Relaxed crystal structures

PrMnGeO5 (P-1), relaxed in r2SCAN+U:
{"group": "P-1", "cell": {"a": 5.681, "b": 5.749, "c": 6.968, "alpha": 106.28, "beta": 99.29, "gamma": 107.34}, "sites": [["Pr", "2i", 0.3498, 0.6898, 0.2203], ["Mn", "1a", 0, 0, 0], ["Mn", "1b", 0, 0, 0.5], ["Ge", "2i", 0.3033, 0.6619, 0.7334], ["O", "2i", 0.0633, 0.671, 0.8655], ["O", "2i", 0.0624, 0.9151, 0.238], ["O", "2i", 0.2675, 0.3497, 0.577], ["O", "2i", 0.3241, 0.8661, 0.5891], ["O", "2i", 0.4233, 0.258, 0.0621]]}

PrMnO3 (Pnma), relaxed in r2SCAN+U:
{"group": "Pbnm", "cell": {"a": 5.483, "b": 5.817, "c": 7.659}, "sites": [["Pr", "4c", 0.9872, 0.064, 0.25], ["Mn", "4b", 0.5, 0, 0], ["O", "4c", 0.0844, 0.4808, 0.25], ["O", "8d", 0.719, 0.3113, 0.0432]]}

Pr2Mn2O7 (Fd-3m), relaxed in r2SCAN+U:
{"group": "Fd-3m", "origin": 2, "cell": {"a": 10.235}, "sites": [["Pr", "16d", 0.5, 0.5, 0.5], ["Mn", "16c", 0, 0, 0], ["O", "48f", 0.3225, 0.125, 0.125], ["O", "8b", 0.375, 0.375, 0.375]]}

Pr8Mn7GeO24 (P-1), relaxed in r2SCAN+U:
{"group": "P-1", "cell": {"a": 7.895, "b": 7.827, "c": 7.839, "alpha": 90.08, "beta": 90.07, "gamma": 88.69}, "sites": [["Ge", "1a", 0, 0, 0], ["Mn", "1b", 0, 0, 0.5], ["Mn", "1c", 0, 0.5, 0], ["Mn", "1d", 0.5, 0, 0], ["Mn", "1e", 0.5, 0.5, 0], ["Mn", "1f", 0.5, 0, 0.5], ["Mn", "1g", 0, 0.5, 0.5], ["Mn", "1h", 0.5, 0.5, 0.5], ["Pr", "2i", 0.769, 0.777, 0.7502], ["Pr", "2i", 0.2703, 0.2785, 0.7477], ["Pr", "2i", 0.2833, 0.7658, 0.7526], ["Pr", "2i", 0.7804, 0.2688, 0.7455], ["O", "2i", 0.0343, 0.9433, 0.7666], ["O", "2i", 0.5323, 0.4499, 0.7409], ["O", "2i", 0.4541, 0.0297, 0.7571], ["O", "2i", 0.9535, 0.5293, 0.7417], ["O", "2i", 0.2609, 0.5398, 0.5446], ["O", "2i", 0.7586, 0.036, 0.5405], ["O", "2i", 0.5406, 0.742, 0.5431], ["O", "2i", 0.0391, 0.2515, 0.5423], ["O", "2i", 0.2592, 0.536, 0.9597], ["O", "2i", 0.7679, 0.0411, 0.952], ["O", "2i", 0.5385, 0.7518, 0.9571], ["O", "2i", 0.0435, 0.2364, 0.9523]]}

Pr4Mn3GeO12 (P-1), relaxed in r2SCAN+U:
{"group": "P-1", "cell": {"a": 5.497, "b": 5.655, "c": 7.835, "alpha": 89.84, "beta": 89.82, "gamma": 89.4}, "sites": [["Pr", "2i", 0.9921, 0.0497, 0.2475], ["Pr", "2i", 0.5156, 0.5529, 0.2488], ["Mn", "1d", 0.5, 0, 0], ["Mn", "1c", 0, 0.5, 0], ["Mn", "1f", 0.5, 0, 0.5], ["Ge", "1g", 0, 0.5, 0.5], ["O", "2i", 0.0897, 0.4779, 0.2647], ["O", "2i", 0.4236, 0.982, 0.2418], ["O", "2i", 0.7242, 0.3048, 0.043], ["O", "2i", 0.7888, 0.7963, 0.0413], ["O", "2i", 0.7269, 0.3066, 0.455], ["O", "2i", 0.8079, 0.7766, 0.4516]]}

Pr8Mn7O24 (P-1), relaxed in r2SCAN+U:
{"group": "P-1", "cell": {"a": 7.749, "b": 7.782, "c": 7.723, "alpha": 90.37, "beta": 90.47, "gamma": 89.65}, "sites": [["Mn", "1b", 0, 0, 0.5], ["Mn", "1c", 0, 0.5, 0], ["Mn", "1d", 0.5, 0, 0], ["Mn", "1e", 0.5, 0.5, 0], ["Mn", "1f", 0.5, 0, 0.5], ["Mn", "1g", 0, 0.5, 0.5], ["Mn", "1h", 0.5, 0.5, 0.5], ["Pr", "2i", 0.7795, 0.7893, 0.7673], ["Pr", "2i", 0.2573, 0.2658, 0.7524], ["Pr", "2i", 0.2623, 0.7732, 0.7548], ["Pr", "2i", 0.7812, 0.2562, 0.7619], ["O", "2i", 0.0328, 0.9721, 0.7346], ["O", "2i", 0.5277, 0.4485, 0.7518], ["O", "2i", 0.4562, 0.0287, 0.7484], ["O", "2i", 0.9602, 0.5319, 0.7498], ["O", "2i", 0.2494, 0.5288, 0.5423], ["O", "2i", 0.7494, 0.0297, 0.5413], ["O", "2i", 0.5318, 0.7525, 0.5455], ["O", "2i", 0.0262, 0.2521, 0.5342], ["O", "2i", 0.2512, 0.5376, 0.9634], ["O", "2i", 0.7323, 0.0378, 0.9668], ["O", "2i", 0.5387, 0.75, 0.9629], ["O", "2i", 0.0339, 0.2679, 0.9639]]}

Pr4Mn3GeO12 (P-1), relaxed in HSE06:
{"group": "P-1", "cell": {"a": 5.476, "b": 5.722, "c": 7.757, "alpha": 89.51, "beta": 89.78, "gamma": 89.44}, "sites": [["Pr", "2i", 0.9907, 0.0568, 0.2474], ["Pr", "2i", 0.5158, 0.5608, 0.2489], ["Mn", "1d", 0.5, 0, 0], ["Mn", "1c", 0, 0.5, 0], ["Mn", "1f", 0.5, 0, 0.5], ["Ge", "1g", 0, 0.5, 0.5], ["O", "2i", 0.0903, 0.4764, 0.26], ["O", "2i", 0.419, 0.9783, 0.2389], ["O", "2i", 0.7253, 0.3156, 0.0447], ["O", "2i", 0.7871, 0.8071, 0.0422], ["O", "2i", 0.7247, 0.3126, 0.4558], ["O", "2i", 0.8129, 0.7764, 0.4518]]}

Pr4Mn3GeO12 (P21), relaxed in r2SCAN+U:
{"group": "P2_1", "cell": {"a": 5.499, "b": 5.675, "c": 15.614, "beta": 89.87}, "sites": [["Pr", "2a", 0.7378, 0.048, 0], ["Pr", "2a", 0.7558, 0.949, 0.252], ["Pr", "2a", 0.2319, 0.4457, 0.2514], ["Pr", "2a", 0.7388, 0.0557, 0.4995], ["Ge", "2a", 0.7481, 0.4982, 0.1255], ["Mn", "2a", 0.2482, -0.0016, 0.125], ["Mn", "2a", 0.248, 0.0012, 0.3756], ["Mn", "2a", 0.7475, 0.5014, 0.3752], ["O", "2a", 0.8346, 0.4745, 0.0073], ["O", "2a", 0.6594, 0.5212, 0.2441], ["O", "2a", 0.3247, 0.0179, 0.2547], ["O", "2a", 0.8326, 0.4833, 0.5031], ["O", "2a", 0.4731, 0.3053, 0.1034], ["O", "2a", 0.5562, 0.7732, 0.1014], ["O", "2a", 0.022, 0.6908, 0.1472], ["O", "2a", 0.9382, 0.2224, 0.1492], ["O", "2a", 0.4698, 0.3072, 0.3966], ["O", "2a", 0.5336, 0.8011, 0.3963], ["O", "2a", 0.0244, 0.6962, 0.3533], ["O", "2a", 0.9615, 0.2019, 0.3542]]}

Pr4Mn3GeO12 (P-1), relaxed in r2SCAN+U:
{"group": "P-1", "cell": {"a": 7.893, "b": 7.91, "c": 7.791, "alpha": 90.27, "beta": 90.27, "gamma": 88.75}, "sites": [["Ge", "1a", 0, 0, 0], ["Mn", "1b", 0, 0, 0.5], ["Mn", "1c", 0, 0.5, 0], ["Mn", "1d", 0.5, 0, 0], ["Mn", "1e", 0.5, 0.5, 0], ["Mn", "1f", 0.5, 0, 0.5], ["Ge", "1g", 0, 0.5, 0.5], ["Mn", "1h", 0.5, 0.5, 0.5], ["Pr", "2i", 0.7666, 0.7803, 0.7499], ["Pr", "2i", 0.2708, 0.279, 0.7499], ["Pr", "2i", 0.2813, 0.768, 0.7535], ["Pr", "2i", 0.7776, 0.2691, 0.7471], ["O", "2i", 0.0313, 0.9447, 0.7641], ["O", "2i", 0.53, 0.4498, 0.7519], ["O", "2i", 0.4514, 0.0306, 0.7493], ["O", "2i", 0.9433, 0.5312, 0.7351], ["O", "2i", 0.2331, 0.5431, 0.5497], ["O", "2i", 0.7427, 0.0349, 0.5426], ["O", "2i", 0.5373, 0.7373, 0.5426], ["O", "2i", 0.0398, 0.2661, 0.5444], ["O", "2i", 0.2589, 0.5375, 0.9591], ["O", "2i", 0.7669, 0.0443, 0.9552], ["O", "2i", 0.5392, 0.7632, 0.957], ["O", "2i", 0.0448, 0.2331, 0.9536]]}
